Relaxed structures: I4/mmm SrO2(001) on Pm-3m K3AuO(110)

6 cells of SrO2(001) on 2 of K3AuO(110), with [100] along [1-10]; the film is strained by +3.8% and −2.1% in the plane and −0.1% along its normal. The learned potential PET-MAD placed the film on the substrate, for up to three pairs of terminations. DFT then relaxed up to 6 Å on each side of the interface, with the rest of the substrate held and the rest of the film rigid, and the same atoms of each slab alone.

The interface (12 Au, 36 K, 84 O and 36 Sr atoms), relaxed in r2SCAN+rVV10:
168
Lattice="0 7.3334 0 -10.371 0 0 0 0 56" pbc="T T F"
K -7.783 2.063 7.288
K -2.598 2.063 7.288
O -7.781 0.08 8.682
O -2.595 0.08 8.682
K -10.369 6.961 8.652
K -5.183 6.961 8.652
Au -5.19 3.418 8.926
Au -0.004 3.418 8.926
K -7.781 5.343 10.343
K -2.596 5.343 10.343
K -7.779 1.646 10.732
K -2.593 1.646 10.732
Au -5.186 0 12.358
Au 0 0 12.358
O -7.778 3.667 12.358
K -5.186 3.667 12.358
O -2.593 3.667 12.358
K 0 3.667 12.358
K -7.778 1.833 14.191
K -2.593 1.833 14.191
K -7.778 5.5 14.191
K -2.593 5.5 14.191
O -7.778 0 16.024
K -5.186 0 16.024
O -2.593 0 16.024
K 0 0 16.024
Au -5.186 3.667 16.024
Au 0 3.667 16.024
K -7.778 1.833 17.858
K -2.593 1.833 17.858
K -7.778 5.5 17.858
K -2.593 5.5 17.858
Au -5.186 0 19.691
Au 0 0 19.691
O -7.778 3.667 19.691
K -5.186 3.667 19.691
O -2.593 3.667 19.691
K 0 3.667 19.691
K -7.778 1.833 21.524
K -2.593 1.833 21.524
K -7.778 5.5 21.524
K -2.593 5.5 21.524
Au -5.164 3.61 23.308
Au -0.029 3.614 23.312
K -5.187 0.044 23.356
O -2.596 0.01 23.446
K -0.006 0.042 23.366
O -7.782 7.325 23.412
K -7.777 5.212 24.937
K -2.603 5.286 25.054
K -7.787 1.74 25.406
K -2.601 1.796 25.408
Au -5.173 7.26 26.755
Au -0.035 7.259 26.782
O -7.784 3.771 27.118
O -2.606 3.823 27.299
K -5.178 3.246 27.491
K -0.026 3.26 27.48
K -7.783 5.993 28.08
K -2.616 6.055 28.262
O -4.368 5.869 30.51
O -0.943 5.87 30.517
O -7.843 2.202 30.599
O -4.403 2.177 30.555
O -0.911 2.177 30.559
O -7.84 5.89 30.589
Sr -2.655 3.976 31.182
Sr -9.58 0.374 31.334
Sr -6.102 0.375 31.341
Sr -2.656 0.379 31.414
Sr -9.562 4.009 31.38
Sr -6.122 4.009 31.372
O -4.372 5.84 32.013
O -0.941 5.841 32.019
O -7.842 2.162 32.106
O -4.393 2.204 32.059
O -0.916 2.201 32.063
O -7.842 5.847 32.078
O -9.593 0.345 33.872
O -6.094 0.345 33.872
O -2.661 0.356 33.876
O -9.572 4.037 33.875
O -6.117 4.037 33.874
O -2.659 4.026 33.865
Sr -7.843 2.186 34.608
Sr -4.384 2.201 34.609
Sr -0.931 2.2 34.608
Sr -4.38 5.848 34.596
Sr -0.935 5.849 34.597
Sr -7.843 5.867 34.618
O -9.57 0.358 35.356
O -6.113 0.358 35.356
O -2.656 0.358 35.356
O -9.57 4.025 35.356
O -6.113 4.025 35.356
O -2.656 4.025 35.356
O -7.842 2.191 37.176
O -4.385 2.191 37.176
O -0.928 2.191 37.176
O -7.842 5.858 37.176
O -4.385 5.858 37.176
O -0.928 5.858 37.176
Sr -9.57 0.358 37.925
Sr -6.113 0.358 37.925
Sr -2.656 0.358 37.925
Sr -9.57 4.024 37.925
Sr -6.113 4.024 37.925
Sr -2.656 4.024 37.925
O -7.842 2.191 38.674
O -4.385 2.191 38.674
O -0.928 2.191 38.674
O -7.842 5.858 38.674
O -4.385 5.858 38.674
O -0.928 5.858 38.674
O -9.57 0.358 40.493
O -6.113 0.358 40.493
O -2.656 0.358 40.493
O -9.57 4.024 40.493
O -6.113 4.024 40.493
O -2.656 4.024 40.493
Sr -7.841 2.191 41.242
Sr -4.385 2.191 41.242
Sr -0.928 2.191 41.242
Sr -7.841 5.858 41.242
Sr -4.385 5.858 41.242
Sr -0.928 5.858 41.242
O -9.57 0.358 41.991
O -6.113 0.358 41.991
O -2.656 0.358 41.991
O -9.57 4.025 41.991
O -6.113 4.025 41.991
O -2.656 4.025 41.991
O -7.842 2.191 43.811
O -4.385 2.191 43.811
O -0.928 2.191 43.811
O -7.842 5.858 43.811
O -4.385 5.858 43.811
O -0.928 5.858 43.811
Sr -9.58 0.357 44.549
Sr -6.123 0.357 44.549
Sr -2.666 0.357 44.549
Sr -9.58 4.023 44.549
Sr -6.123 4.023 44.549
Sr -2.666 4.023 44.549
O -7.856 2.193 45.3
O -4.399 2.193 45.3
O -0.942 2.193 45.3
O -7.856 5.86 45.3
O -4.399 5.86 45.3
O -0.942 5.86 45.3
O -9.573 0.353 47.124
O -6.116 0.353 47.124
O -2.659 0.353 47.124
O -9.573 4.019 47.124
O -6.116 4.019 47.124
O -2.659 4.019 47.124
Sr -7.848 2.182 47.833
Sr -4.391 2.182 47.833
Sr -0.933 2.182 47.833
Sr -7.848 5.849 47.833
Sr -4.391 5.849 47.833
Sr -0.933 5.849 47.833
O -9.578 0.349 48.631
O -6.121 0.349 48.631
O -2.664 0.349 48.631
O -9.578 4.016 48.631
O -6.121 4.016 48.631
O -2.664 4.016 48.631

The strained slab of I4/mmm SrO2(001) alone (72 O and 36 Sr atoms), relaxed in r2SCAN+rVV10:
108
Lattice="0 7.3334 0 -10.371 0 0 0 0 32" pbc="T T F"
O -7.843 2.197 6.971
O -4.386 2.198 6.971
O -0.929 2.196 6.971
O -7.844 5.864 6.971
O -4.387 5.864 6.971
O -0.93 5.863 6.971
Sr -9.571 0.363 7.77
Sr -6.114 0.363 7.771
Sr -2.657 0.363 7.771
Sr -9.571 4.03 7.771
Sr -6.114 4.03 7.771
Sr -2.657 4.03 7.77
O -7.843 2.197 8.472
O -4.386 2.197 8.472
O -0.929 2.198 8.472
O -7.842 5.864 8.472
O -4.385 5.864 8.472
O -0.928 5.865 8.472
O -9.579 0.37 10.289
O -6.122 0.371 10.289
O -2.665 0.371 10.289
O -9.579 4.037 10.289
O -6.122 4.037 10.289
O -2.665 4.038 10.289
Sr -7.844 2.199 11.026
Sr -4.387 2.2 11.026
Sr -0.93 2.199 11.027
Sr -7.844 5.866 11.026
Sr -4.387 5.867 11.027
Sr -0.93 5.866 11.026
O -9.566 0.364 11.773
O -6.109 0.364 11.773
O -2.652 0.364 11.773
O -9.566 4.031 11.773
O -6.109 4.031 11.773
O -2.652 4.031 11.773
O -7.837 2.197 13.592
O -4.38 2.197 13.592
O -0.923 2.197 13.592
O -7.837 5.864 13.592
O -4.38 5.864 13.592
O -0.923 5.864 13.592
Sr -9.566 0.364 14.341
Sr -6.109 0.364 14.341
Sr -2.652 0.364 14.341
Sr -9.566 4.031 14.341
Sr -6.109 4.031 14.341
Sr -2.652 4.031 14.341
O -7.838 2.198 15.09
O -4.38 2.198 15.09
O -0.923 2.198 15.09
O -7.838 5.864 15.09
O -4.38 5.864 15.09
O -0.923 5.864 15.09
O -9.566 0.364 16.91
O -6.109 0.364 16.91
O -2.652 0.364 16.91
O -9.566 4.031 16.91
O -6.109 4.031 16.91
O -2.652 4.031 16.91
Sr -7.837 2.197 17.659
Sr -4.38 2.197 17.659
Sr -0.923 2.197 17.659
Sr -7.837 5.864 17.659
Sr -4.38 5.864 17.659
Sr -0.923 5.864 17.659
O -9.566 0.364 18.408
O -6.109 0.364 18.408
O -2.652 0.364 18.408
O -9.566 4.031 18.408
O -6.109 4.031 18.408
O -2.652 4.031 18.408
O -7.837 2.197 20.227
O -4.38 2.197 20.227
O -0.923 2.197 20.227
O -7.837 5.864 20.227
O -4.38 5.864 20.227
O -0.923 5.864 20.227
Sr -9.576 0.363 20.966
Sr -6.119 0.363 20.966
Sr -2.662 0.363 20.966
Sr -9.576 4.03 20.966
Sr -6.119 4.03 20.966
Sr -2.662 4.03 20.966
O -7.852 2.2 21.717
O -4.395 2.2 21.717
O -0.938 2.2 21.717
O -7.852 5.866 21.717
O -4.395 5.866 21.717
O -0.938 5.866 21.717
O -9.568 0.359 23.54
O -6.111 0.359 23.54
O -2.654 0.359 23.54
O -9.568 4.026 23.54
O -6.111 4.026 23.54
O -2.654 4.026 23.54
Sr -7.843 2.189 24.25
Sr -4.386 2.189 24.25
Sr -0.929 2.189 24.25
Sr -7.843 5.855 24.25
Sr -4.386 5.855 24.25
Sr -0.929 5.855 24.25
O -9.573 0.356 25.047
O -6.116 0.356 25.047
O -2.659 0.356 25.047
O -9.573 4.022 25.047
O -6.116 4.022 25.047
O -2.659 4.022 25.047
